Relaxed structures from a DFT study of the Σ57 (227)[1-10] symmetric tilt grain boundary in bcc Mo

They can include metastable forms and reference structures, such as a clean host or a free molecule. Learned potentials proposed many of the starting structures, and made any amorphous part.

One form of the boundary (Mo128), relaxed in r2SCAN:
128
Lattice="4.4559 0 0 2.2279 16.8205 0 0 0 27.2931" pbc="T T T"
Mo 2.228 14.115 -0.001
Mo 2.228 1.988 0.397
Mo 4.456 6.703 0.559
Mo 2.228 11.45 0.62
Mo 4.456 16.19 0.881
Mo 4.456 4.053 1.255
Mo 2.228 8.783 1.338
Mo 4.456 13.535 1.435
Mo 4.456 1.424 1.851
Mo 2.228 6.134 2.023
Mo 4.456 10.872 2.06
Mo 2.228 15.635 2.291
Mo 2.228 3.467 2.73
Mo 4.456 8.183 2.817
Mo 2.228 12.917 2.88
Mo 2.228 0.84 3.337
Mo 4.456 5.551 3.516
Mo 2.228 10.281 3.545
Mo 4.456 15.044 3.696
Mo 4.456 2.842 4.204
Mo 2.228 7.568 4.282
Mo 4.456 12.271 4.279
Mo 4.456 0.267 4.779
Mo 2.228 4.969 4.909
Mo 4.456 9.71 4.929
Mo 2.228 14.408 4.996
Mo 2.228 2.301 5.958
Mo 4.456 7.057 6.058
Mo 2.228 11.787 6.086
Mo 4.456 16.498 6.246
Mo 4.456 4.421 6.318
Mo 2.228 9.166 6.314
Mo 4.456 13.756 6.302
Mo 4.456 9.827 7.642
Mo 2.228 14.511 7.568
Mo 4.456 0.397 7.72
Mo 2.228 5.101 7.665
Mo 4.456 12.374 8.339
Mo 4.456 2.971 8.442
Mo 2.228 7.68 8.359
Mo 4.456 15.175 8.844
Mo 2.228 10.405 9.02
Mo 4.456 5.679 9.05
Mo 2.228 0.971 9.16
Mo 2.228 13.038 9.698
Mo 2.228 3.6 9.843
Mo 4.456 8.314 9.77
Mo 2.228 15.775 10.238
Mo 4.456 10.997 10.516
Mo 2.228 6.27 10.557
Mo 4.456 1.555 10.696
Mo 4.456 13.671 11.135
Mo 4.456 4.195 11.335
Mo 2.228 8.922 11.26
Mo 4.456 16.318 11.657
Mo 4.456 6.84 12.026
Mo 2.228 11.584 11.961
Mo 2.228 2.115 12.159
Mo 2.228 14.246 12.559
Mo 4.456 9.506 12.714
Mo 2.228 4.763 12.782
Mo 4.456 0.063 13.092
Mo 4.456 12.187 13.432
Mo 2.228 7.448 13.512
Mo 4.456 2.706 13.646
Mo 4.456 14.833 14.043
Mo 2.228 10.118 14.206
Mo 4.456 5.37 14.266
Mo 2.228 0.631 14.528
Mo 2.228 12.767 14.902
Mo 4.456 8.038 14.984
Mo 2.228 3.285 15.081
Mo 2.228 15.397 15.498
Mo 2.228 5.949 15.707
Mo 4.456 10.687 15.67
Mo 4.456 1.186 15.938
Mo 4.456 13.354 16.377
Mo 4.456 3.904 16.527
Mo 2.228 8.637 16.464
Mo 4.456 15.981 16.984
Mo 4.456 6.539 17.192
Mo 2.228 11.27 17.162
Mo 2.228 1.777 17.342
Mo 2.228 4.549 17.926
Mo 4.456 9.252 17.929
Mo 2.228 13.979 17.851
Mo 2.228 16.553 18.425
Mo 4.456 2.413 18.643
Mo 2.228 7.11 18.576
Mo 4.456 11.851 18.556
Mo 4.456 14.52 19.604
Mo 4.456 5.033 19.732
Mo 2.228 9.763 19.705
Mo 2.228 0.323 19.893
Mo 2.228 3.065 19.948
Mo 4.456 7.655 19.961
Mo 2.228 12.399 19.965
Mo 4.456 2.31 21.215
Mo 2.228 6.993 21.289
Mo 4.456 11.72 21.312
Mo 2.228 16.424 21.366
Mo 2.228 4.446 21.985
Mo 4.456 9.141 22.005
Mo 2.228 13.849 22.089
Mo 2.228 1.645 22.491
Mo 4.456 6.416 22.667
Mo 2.228 11.142 22.697
Mo 4.456 15.849 22.806
Mo 4.456 3.782 23.345
Mo 2.228 8.507 23.416
Mo 4.456 13.221 23.49
Mo 4.456 1.046 23.884
Mo 2.228 5.824 24.163
Mo 4.456 10.55 24.204
Mo 2.228 15.266 24.343
Mo 2.228 3.15 24.782
Mo 4.456 7.899 24.907
Mo 2.228 12.625 24.982
Mo 2.228 0.502 25.304
Mo 4.456 5.236 25.608
Mo 2.228 9.981 25.673
Mo 4.456 14.706 25.806
Mo 4.456 2.574 26.205
Mo 2.228 7.315 26.361
Mo 4.456 12.057 26.429
Mo 2.228 16.758 26.738
Mo 2.228 4.633 27.079
Mo 4.456 9.373 27.159

One form of the boundary (Mo132), relaxed in r2SCAN:
132
Lattice="4.4559 0 0 2.2279 16.8205 0 0 0 28.1553" pbc="T T T"
Mo 2.228 13.589 0.08
Mo 2.228 1.445 0.309
Mo 4.456 6.175 0.542
Mo 2.228 10.93 0.739
Mo 4.456 15.65 0.907
Mo 4.456 3.51 1.168
Mo 2.228 8.255 1.377
Mo 4.456 12.994 1.555
Mo 4.456 0.862 1.789
Mo 2.228 5.577 1.996
Mo 4.456 10.347 2.196
Mo 2.228 15.072 2.388
Mo 2.228 2.937 2.608
Mo 4.456 7.665 2.808
Mo 2.228 12.4 3.034
Mo 2.228 0.297 3.253
Mo 4.456 4.991 3.434
Mo 2.228 9.764 3.638
Mo 4.456 14.516 3.812
Mo 4.456 2.339 4.087
Mo 2.228 7.041 4.255
Mo 4.456 11.772 4.504
Mo 2.228 16.549 4.801
Mo 2.228 4.394 4.92
Mo 4.456 9.179 5.064
Mo 2.228 13.898 5.241
Mo 2.228 1.699 5.48
Mo 4.456 6.369 5.631
Mo 2.228 11.231 6.138
Mo 4.456 16.036 6.226
Mo 4.456 3.776 6.298
Mo 2.228 8.574 6.387
Mo 4.456 13.415 6.495
Mo 2.228 3.052 7.619
Mo 4.456 7.753 7.65
Mo 4.456 10.515 7.71
Mo 2.228 15.09 7.702
Mo 2.228 5.698 7.852
Mo 4.456 0.881 8.041
Mo 4.456 12.886 8.798
Mo 4.456 3.571 9.019
Mo 2.228 8.314 8.985
Mo 4.456 15.637 9.115
Mo 2.228 10.927 9.321
Mo 4.456 6.149 9.641
Mo 2.228 1.422 9.7
Mo 2.228 13.584 10.069
Mo 4.456 8.907 10.311
Mo 2.228 4.143 10.417
Mo 2.228 16.248 10.547
Mo 4.456 11.491 10.879
Mo 2.228 6.778 11.081
Mo 4.456 2.058 11.193
Mo 4.456 14.215 11.504
Mo 2.228 9.481 11.759
Mo 4.456 4.728 11.897
Mo 2.228 0.018 12.031
Mo 2.228 12.119 12.32
Mo 4.456 7.371 12.541
Mo 2.228 2.647 12.666
Mo 2.228 14.792 12.923
Mo 4.456 10.051 13.18
Mo 2.228 5.292 13.348
Mo 4.456 0.593 13.523
Mo 4.456 12.71 13.771
Mo 2.228 7.956 13.988
Mo 4.456 3.232 14.158
Mo 4.456 15.375 14.387
Mo 2.228 10.645 14.62
Mo 4.456 5.891 14.816
Mo 2.228 1.171 14.985
Mo 2.228 13.31 15.246
Mo 4.456 8.566 15.455
Mo 2.228 3.827 15.633
Mo 2.228 15.959 15.867
Mo 4.456 11.243 16.074
Mo 2.228 6.474 16.273
Mo 4.456 1.748 16.465
Mo 4.456 13.884 16.685
Mo 2.228 9.156 16.885
Mo 4.456 4.42 17.112
Mo 4.456 16.523 17.331
Mo 2.228 11.829 17.512
Mo 4.456 7.056 17.716
Mo 2.228 2.304 17.89
Mo 2.228 14.481 18.165
Mo 4.456 9.779 18.333
Mo 2.228 5.049 18.581
Mo 4.456 0.271 18.879
Mo 4.456 12.427 18.998
Mo 2.228 7.641 19.141
Mo 4.456 2.923 19.319
Mo 4.456 15.122 19.557
Mo 2.228 10.451 19.709
Mo 4.456 5.59 20.216
Mo 2.228 0.784 20.303
Mo 2.228 13.045 20.376
Mo 4.456 8.246 20.464
Mo 2.228 3.406 20.573
Mo 2.228 9.068 21.728
Mo 4.456 13.769 21.697
Mo 4.456 1.731 21.78
Mo 2.228 6.306 21.788
Mo 4.456 11.123 21.93
Mo 2.228 15.939 22.118
Mo 2.228 3.934 22.875
Mo 4.456 8.506 23.062
Mo 2.228 13.25 23.097
Mo 2.228 1.184 23.193
Mo 4.456 5.894 23.398
Mo 2.228 10.671 23.719
Mo 4.456 15.398 23.778
Mo 4.456 3.236 24.146
Mo 2.228 7.913 24.388
Mo 4.456 12.678 24.495
Mo 4.456 0.573 24.624
Mo 2.228 5.329 24.956
Mo 4.456 10.043 25.159
Mo 2.228 14.762 25.271
Mo 2.228 2.605 25.581
Mo 4.456 7.34 25.837
Mo 2.228 12.093 25.974
Mo 4.456 16.802 26.108
Mo 4.456 4.701 26.397
Mo 2.228 9.45 26.618
Mo 4.456 14.174 26.744
Mo 4.456 2.029 27.001
Mo 2.228 6.77 27.257
Mo 4.456 11.528 27.426
Mo 2.228 16.228 27.601
Mo 2.228 4.11 27.849
Mo 4.456 8.864 28.065

One form of the boundary (Mo130), relaxed in r2SCAN:
130
Lattice="4.4559 0 0 2.2279 16.8205 0 0 0 27.6327" pbc="T T T"
Mo 4.456 9.33 0.182
Mo 2.228 14.049 0.298
Mo 2.228 1.963 0.434
Mo 4.456 6.679 0.777
Mo 2.228 11.391 1.007
Mo 4.456 16.12 1.066
Mo 4.456 4.053 1.296
Mo 2.228 8.748 1.641
Mo 4.456 13.446 1.799
Mo 4.456 1.382 1.87
Mo 2.228 6.102 2.234
Mo 4.456 10.825 2.45
Mo 2.228 15.524 2.554
Mo 2.228 3.48 2.719
Mo 4.456 8.147 3.103
Mo 2.228 0.755 3.314
Mo 2.228 12.859 3.292
Mo 4.456 5.503 3.697
Mo 2.228 10.249 3.924
Mo 4.456 14.962 3.999
Mo 4.456 2.858 4.141
Mo 2.228 7.503 4.552
Mo 4.456 0.181 4.786
Mo 4.456 12.281 4.822
Mo 2.228 4.911 5.133
Mo 4.456 9.647 5.289
Mo 2.228 2.204 5.401
Mo 2.228 14.42 5.497
Mo 4.456 6.978 6.227
Mo 4.456 16.552 6.366
Mo 4.456 4.372 6.53
Mo 2.228 11.759 6.539
Mo 2.228 9.038 6.651
Mo 4.456 13.942 6.808
Mo 4.456 1.512 7.055
Mo 2.228 2.783 7.777
Mo 2.228 15.84 7.778
Mo 2.228 5.346 8.022
Mo 4.456 9.663 7.973
Mo 4.456 12.215 8.504
Mo 2.228 7.739 8.837
Mo 4.456 3.248 9.107
Mo 4.456 15.114 9.14
Mo 2.228 10.394 9.334
Mo 4.456 5.811 9.498
Mo 2.228 0.956 9.629
Mo 2.228 13.053 9.795
Mo 4.456 8.366 10.243
Mo 2.228 3.728 10.459
Mo 2.228 15.727 10.556
Mo 4.456 11.006 10.803
Mo 4.456 1.573 11.147
Mo 2.228 6.337 11.051
Mo 4.456 13.629 11.354
Mo 2.228 8.98 11.688
Mo 4.456 4.289 11.912
Mo 4.456 16.337 11.947
Mo 2.228 11.604 12.209
Mo 4.456 6.904 12.516
Mo 2.228 2.178 12.654
Mo 2.228 14.255 12.783
Mo 4.456 9.553 13.124
Mo 2.228 4.85 13.346
Mo 4.456 0.111 13.434
Mo 4.456 12.195 13.667
Mo 2.228 7.491 13.998
Mo 4.456 2.771 14.114
Mo 4.456 14.857 14.25
Mo 2.228 10.142 14.593
Mo 4.456 5.43 14.823
Mo 2.228 0.701 14.883
Mo 2.228 12.768 15.112
Mo 4.456 8.073 15.457
Mo 2.228 3.374 15.616
Mo 2.228 15.439 15.686
Mo 4.456 10.718 16.05
Mo 2.228 5.995 16.267
Mo 4.456 1.296 16.37
Mo 4.456 13.341 16.535
Mo 2.228 8.673 16.92
Mo 4.456 3.961 17.108
Mo 4.456 16.065 17.13
Mo 2.228 11.318 17.513
Mo 4.456 6.571 17.74
Mo 2.228 1.859 17.815
Mo 2.228 13.963 17.957
Mo 4.456 9.318 18.368
Mo 2.228 4.539 18.638
Mo 2.228 16.64 18.602
Mo 4.456 11.909 18.95
Mo 2.228 7.173 19.105
Mo 4.456 14.616 19.218
Mo 4.456 2.4 19.314
Mo 2.228 9.843 20.043
Mo 2.228 0.268 20.182
Mo 2.228 12.448 20.346
Mo 4.456 5.061 20.355
Mo 4.456 7.782 20.468
Mo 2.228 2.879 20.624
Mo 2.228 15.308 20.872
Mo 4.456 0.981 21.594
Mo 4.456 14.038 21.594
Mo 2.228 7.158 21.79
Mo 4.456 11.475 21.838
Mo 2.228 4.606 22.32
Mo 4.456 9.082 22.653
Mo 2.228 13.572 22.924
Mo 2.228 1.707 22.956
Mo 4.456 6.427 23.15
Mo 2.228 11.01 23.315
Mo 4.456 15.865 23.446
Mo 4.456 3.768 23.611
Mo 2.228 8.454 24.06
Mo 4.456 13.092 24.275
Mo 4.456 1.094 24.372
Mo 2.228 5.815 24.619
Mo 4.456 10.484 24.868
Mo 2.228 15.247 24.964
Mo 2.228 3.191 25.17
Mo 4.456 7.84 25.504
Mo 2.228 12.531 25.728
Mo 2.228 0.483 25.764
Mo 4.456 5.217 26.025
Mo 2.228 9.917 26.333
Mo 4.456 14.642 26.47
Mo 4.456 2.566 26.6
Mo 2.228 7.267 26.941
Mo 4.456 11.971 27.162
Mo 2.228 16.709 27.25
Mo 2.228 4.626 27.484

The cleaved cell (Mo128), relaxed in r2SCAN:
128
Lattice="4.4559 0 0 2.2279 16.8205 0 0 0 40.2931" pbc="T T F"
Mo 2.228 14.368 7.001
Mo 4.456 9.836 7.186
Mo 2.228 5.131 7.323
Mo 4.456 0.13 7.508
Mo 4.456 12.292 7.718
Mo 2.228 7.574 7.901
Mo 4.456 2.811 8.079
Mo 4.456 14.97 8.215
Mo 2.228 10.312 8.432
Mo 4.456 5.578 8.566
Mo 2.228 0.784 8.754
Mo 2.228 12.949 9.051
Mo 4.456 8.263 9.201
Mo 2.228 3.527 9.327
Mo 2.228 15.645 9.684
Mo 4.456 10.943 9.956
Mo 2.228 6.221 10.082
Mo 4.456 1.485 10.232
Mo 4.456 13.575 10.562
Mo 2.228 8.869 10.733
Mo 4.456 4.128 10.861
Mo 4.456 16.205 11.126
Mo 2.228 11.498 11.404
Mo 4.456 6.769 11.511
Mo 2.228 2.018 11.674
Mo 2.228 14.133 12.019
Mo 4.456 9.435 12.183
Mo 2.228 4.682 12.293
Mo 2.228 16.77 12.588
Mo 4.456 12.093 12.9
Mo 2.228 7.38 13.007
Mo 4.456 2.608 13.159
Mo 4.456 14.722 13.505
Mo 2.228 10.038 13.676
Mo 4.456 5.295 13.762
Mo 2.228 0.523 14.01
Mo 2.228 12.668 14.35
Mo 4.456 7.955 14.437
Mo 2.228 3.197 14.553
Mo 2.228 15.3 14.972
Mo 4.456 10.607 15.142
Mo 2.228 5.875 15.189
Mo 4.456 1.094 15.435
Mo 2.228 8.561 15.941
Mo 4.456 13.264 15.856
Mo 4.456 3.831 16.003
Mo 4.456 15.896 16.477
Mo 4.456 6.458 16.693
Mo 2.228 11.189 16.669
Mo 2.228 1.695 16.821
Mo 4.456 9.185 17.347
Mo 2.228 13.891 17.285
Mo 2.228 4.48 17.369
Mo 2.228 16.479 17.911
Mo 4.456 2.36 18.116
Mo 2.228 7.029 18.055
Mo 4.456 11.757 18.062
Mo 4.456 14.541 19.218
Mo 2.228 0.317 19.382
Mo 2.228 3.056 19.385
Mo 4.456 7.675 19.379
Mo 2.228 12.452 19.444
Mo 4.456 5.04 19.624
Mo 2.228 9.79 19.642
Mo 4.456 2.349 20.685
Mo 2.228 7.117 20.756
Mo 4.456 11.853 20.812
Mo 2.228 16.472 20.865
Mo 2.228 4.528 21.391
Mo 4.456 9.257 21.399
Mo 2.228 13.933 21.573
Mo 2.228 1.704 21.96
Mo 4.456 6.514 22.13
Mo 2.228 11.248 22.196
Mo 4.456 15.914 22.321
Mo 4.456 3.863 22.788
Mo 2.228 8.615 22.882
Mo 4.456 13.304 23.021
Mo 4.456 1.115 23.376
Mo 2.228 5.923 23.599
Mo 4.456 10.653 23.691
Mo 2.228 15.338 23.857
Mo 2.228 3.24 24.205
Mo 4.456 8.016 24.339
Mo 2.228 12.721 24.503
Mo 2.228 0.577 24.786
Mo 4.456 5.333 25.04
Mo 2.228 10.084 25.163
Mo 4.456 14.782 25.341
Mo 4.456 2.657 25.664
Mo 2.228 7.415 25.832
Mo 4.456 12.143 25.974
Mo 2.228 16.819 26.249
Mo 2.228 4.742 26.487
Mo 4.456 9.482 26.635
Mo 2.228 14.185 26.82
Mo 2.228 2.069 27.099
Mo 4.456 6.819 27.271
Mo 2.228 11.534 27.43
Mo 4.456 16.242 27.681
Mo 4.456 4.137 27.95
Mo 2.228 8.883 28.104
Mo 4.456 13.593 28.283
Mo 4.456 1.483 28.569
Mo 2.228 6.222 28.761
Mo 4.456 10.951 28.906
Mo 2.228 15.67 29.156
Mo 2.228 3.582 29.39
Mo 4.456 8.311 29.557
Mo 2.228 13.03 29.743
Mo 2.228 0.945 30.026
Mo 4.456 5.673 30.188
Mo 2.228 10.392 30.352
Mo 4.456 15.11 30.595
Mo 4.456 2.988 30.926
Mo 2.228 7.712 31.084
Mo 4.456 12.406 31.258
Mo 4.456 0.25 31.51
Mo 2.228 5.027 31.699
Mo 4.456 9.759 31.864
Mo 2.228 14.436 32.076
Mo 2.228 2.274 32.182
Mo 4.456 7.013 32.383
Mo 2.228 11.742 32.58
Mo 4.456 16.425 32.763
Mo 4.456 4.565 32.943
Mo 2.228 9.273 33.111
Mo 4.456 13.854 33.292

The cleaved cell (Mo128), relaxed in r2SCAN:
128
Lattice="4.4559 0 0 2.2279 16.8205 0 0 0 40.2931" pbc="T T F"
Mo 4.456 9.853 6.685
Mo 2.228 5.191 6.823
Mo 4.456 12.323 7.252
Mo 2.228 7.654 7.406
Mo 4.456 3.065 7.61
Mo 2.228 10.367 7.915
Mo 4.456 14.998 7.86
Mo 4.456 5.639 8.073
Mo 2.228 0.801 8.402
Mo 2.228 12.964 8.53
Mo 4.456 8.336 8.711
Mo 2.228 3.598 8.829
Mo 2.228 15.635 9.119
Mo 4.456 11.011 9.425
Mo 2.228 6.291 9.587
Mo 4.456 1.512 9.665
Mo 4.456 13.667 10.01
Mo 2.228 8.945 10.232
Mo 4.456 4.201 10.37
Mo 4.456 16.299 10.591
Mo 2.228 11.586 10.871
Mo 4.456 6.853 11.02
Mo 2.228 2.106 11.189
Mo 2.228 14.219 11.467
Mo 4.456 9.513 11.695
Mo 2.228 4.753 11.794
Mo 4.456 0.022 12.023
Mo 4.456 12.163 12.372
Mo 2.228 7.446 12.511
Mo 4.456 2.681 12.621
Mo 4.456 14.797 12.971
Mo 2.228 10.1 13.167
Mo 4.456 5.368 13.27
Mo 2.228 0.6 13.489
Mo 2.228 12.737 13.83
Mo 4.456 8.029 13.949
Mo 2.228 3.275 14.067
Mo 2.228 15.368 14.429
Mo 4.456 10.682 14.627
Mo 2.228 5.943 14.695
Mo 4.456 1.155 14.891
Mo 4.456 13.338 15.322
Mo 2.228 8.638 15.439
Mo 4.456 3.885 15.503
Mo 4.456 15.952 15.935
Mo 2.228 11.264 16.12
Mo 4.456 6.523 16.183
Mo 2.228 1.745 16.303
Mo 2.228 13.954 16.79
Mo 2.228 4.538 16.915
Mo 4.456 9.251 16.886
Mo 2.228 16.525 17.373
Mo 4.456 11.84 17.521
Mo 4.456 2.386 17.598
Mo 2.228 7.102 17.557
Mo 4.456 14.504 18.548
Mo 2.228 9.778 18.72
Mo 4.456 5.023 18.795
Mo 2.228 0.287 18.855
Mo 2.228 3.024 18.896
Mo 4.456 7.683 18.92
Mo 2.228 12.401 18.937
Mo 4.456 2.26 20.167
Mo 2.228 7.018 20.246
Mo 4.456 11.73 20.294
Mo 2.228 16.381 20.332
Mo 2.228 4.45 20.895
Mo 4.456 9.156 20.966
Mo 2.228 13.832 21.084
Mo 2.228 1.617 21.442
Mo 4.456 6.431 21.608
Mo 2.228 11.144 21.672
Mo 4.456 15.821 21.789
Mo 4.456 3.782 22.262
Mo 2.228 8.515 22.39
Mo 4.456 13.198 22.5
Mo 4.456 1.012 22.838
Mo 2.228 5.826 23.097
Mo 4.456 10.549 23.19
Mo 2.228 15.236 23.336
Mo 2.228 3.142 23.691
Mo 4.456 7.906 23.859
Mo 2.228 12.608 23.993
Mo 2.228 0.473 24.267
Mo 4.456 5.239 24.518
Mo 2.228 9.975 24.655
Mo 4.456 14.676 24.828
Mo 4.456 2.568 25.117
Mo 2.228 7.316 25.323
Mo 4.456 12.034 25.468
Mo 2.228 16.721 25.715
Mo 2.228 4.635 25.984
Mo 4.456 9.382 26.138
Mo 2.228 14.084 26.307
Mo 2.228 1.96 26.579
Mo 4.456 6.709 26.776
Mo 2.228 11.439 26.943
Mo 4.456 16.127 27.155
Mo 4.456 4.044 27.41
Mo 2.228 8.779 27.605
Mo 4.456 13.485 27.784
Mo 4.456 1.379 28.004
Mo 2.228 6.117 28.253
Mo 4.456 10.837 28.429
Mo 2.228 15.546 28.617
Mo 2.228 3.473 28.886
Mo 4.456 8.205 29.059
Mo 2.228 12.904 29.215
Mo 2.228 0.822 29.482
Mo 4.456 5.574 29.713
Mo 2.228 10.278 29.862
Mo 4.456 14.977 30.062
Mo 4.456 2.917 30.338
Mo 2.228 7.609 30.592
Mo 4.456 12.284 30.751
Mo 4.456 0.242 30.936
Mo 2.228 4.892 31.195
Mo 4.456 9.648 31.375
Mo 2.228 14.352 31.556
Mo 2.228 2.251 31.81
Mo 4.456 6.89 31.865
Mo 2.228 11.631 32.06
Mo 4.456 16.409 32.387
Mo 4.456 4.276 32.471
Mo 2.228 9.155 32.614
Mo 4.456 14.026 32.928
Mo 4.456 1.598 33.048
Mo 2.228 15.702 33.608

The cleaved cell (Mo128), relaxed in r2SCAN under constraints:
128
Lattice="4.4559 0 0 2.2279 16.8205 0 0 0 40.2931" pbc="T T F"
Mo 2.228 14.447 7.018
Mo 4.456 9.932 7.203
Mo 2.228 5.232 7.322
Mo 4.456 0.211 7.512
Mo 4.456 12.388 7.743
Mo 2.228 7.675 7.908
Mo 4.456 2.898 8.077
Mo 4.456 15.058 8.232
Mo 2.228 10.406 8.457
Mo 4.456 5.675 8.568
Mo 2.228 0.87 8.762
Mo 2.228 13.04 9.079
Mo 4.456 8.358 9.218
Mo 2.228 3.621 9.322
Mo 2.228 15.734 9.697
Mo 4.456 11.034 9.982
Mo 2.228 6.313 10.082
Mo 4.456 1.575 10.228
Mo 4.456 13.666 10.589
Mo 2.228 8.958 10.747
Mo 4.456 4.218 10.854
Mo 4.456 16.299 11.138
Mo 2.228 11.59 11.434
Mo 4.456 6.861 11.517
Mo 2.228 2.116 11.677
Mo 2.228 14.228 12.045
Mo 4.456 9.521 12.207
Mo 2.228 4.773 12.292
Mo 4.456 0.047 12.59
Mo 4.456 12.183 12.925
Mo 2.228 7.448 13.004
Mo 4.456 2.706 13.137
Mo 4.456 14.833 13.534
Mo 2.228 10.118 13.697
Mo 4.456 5.37 13.757
Mo 2.228 0.631 14.019
Mo 2.228 12.767 14.393
Mo 4.456 8.038 14.476
Mo 2.228 3.285 14.573
Mo 2.228 15.397 14.989
Mo 2.228 5.949 15.198
Mo 4.456 10.687 15.161
Mo 4.456 1.186 15.429
Mo 4.456 13.354 15.868
Mo 4.456 3.904 16.018
Mo 2.228 8.637 15.955
Mo 4.456 15.981 16.475
Mo 4.456 6.539 16.683
Mo 2.228 11.27 16.654
Mo 2.228 1.777 16.834
Mo 2.228 13.979 17.342
Mo 2.228 4.549 17.417
Mo 4.456 9.252 17.42
Mo 2.228 16.553 17.917
Mo 4.456 11.851 18.047
Mo 4.456 2.413 18.134
Mo 2.228 7.11 18.067
Mo 4.456 14.52 19.095
Mo 4.456 5.033 19.224
Mo 2.228 9.763 19.196
Mo 2.228 0.323 19.384
Mo 2.228 3.065 19.439
Mo 4.456 7.655 19.452
Mo 2.228 12.399 19.456
Mo 4.456 2.31 20.706
Mo 2.228 6.993 20.78
Mo 4.456 11.72 20.803
Mo 2.228 16.424 20.857
Mo 2.228 4.446 21.477
Mo 4.456 9.141 21.496
Mo 2.228 13.849 21.58
Mo 2.228 1.645 21.982
Mo 4.456 6.416 22.158
Mo 2.228 11.142 22.188
Mo 4.456 15.849 22.298
Mo 4.456 3.782 22.836
Mo 2.228 8.507 22.908
Mo 4.456 13.221 22.981
Mo 4.456 1.046 23.375
Mo 2.228 5.824 23.654
Mo 4.456 10.55 23.695
Mo 2.228 15.266 23.834
Mo 2.228 3.15 24.273
Mo 4.456 7.899 24.398
Mo 2.228 12.625 24.473
Mo 2.228 0.502 24.795
Mo 4.456 5.236 25.099
Mo 2.228 9.981 25.164
Mo 4.456 14.706 25.297
Mo 4.456 2.574 25.697
Mo 2.228 7.315 25.852
Mo 4.456 12.057 25.92
Mo 2.228 16.758 26.23
Mo 2.228 4.633 26.57
Mo 4.456 9.373 26.65
Mo 2.228 14.101 26.789
Mo 2.228 1.974 27.143
Mo 4.456 6.717 27.316
Mo 2.228 11.445 27.405
Mo 4.456 16.152 27.671
Mo 4.456 4.041 28.004
Mo 2.228 8.789 28.116
Mo 4.456 13.508 28.249
Mo 4.456 1.388 28.593
Mo 2.228 6.132 28.803
Mo 4.456 10.864 28.887
Mo 2.228 15.58 29.139
Mo 2.228 3.482 29.442
Mo 4.456 8.223 29.579
Mo 2.228 12.94 29.718
Mo 2.228 0.847 30.05
Mo 4.456 5.581 30.232
Mo 2.228 10.306 30.343
Mo 4.456 15.013 30.585
Mo 4.456 2.887 30.969
Mo 2.228 7.625 31.108
Mo 4.456 12.316 31.227
Mo 4.456 0.149 31.518
Mo 2.228 4.935 31.739
Mo 4.456 9.678 31.862
Mo 2.228 14.336 32.057
Mo 2.228 2.16 32.217
Mo 4.456 6.929 32.414
Mo 2.228 11.666 32.569
Mo 4.456 16.31 32.769
Mo 4.456 4.481 32.983
Mo 2.228 9.207 33.115
Mo 4.456 13.732 33.275
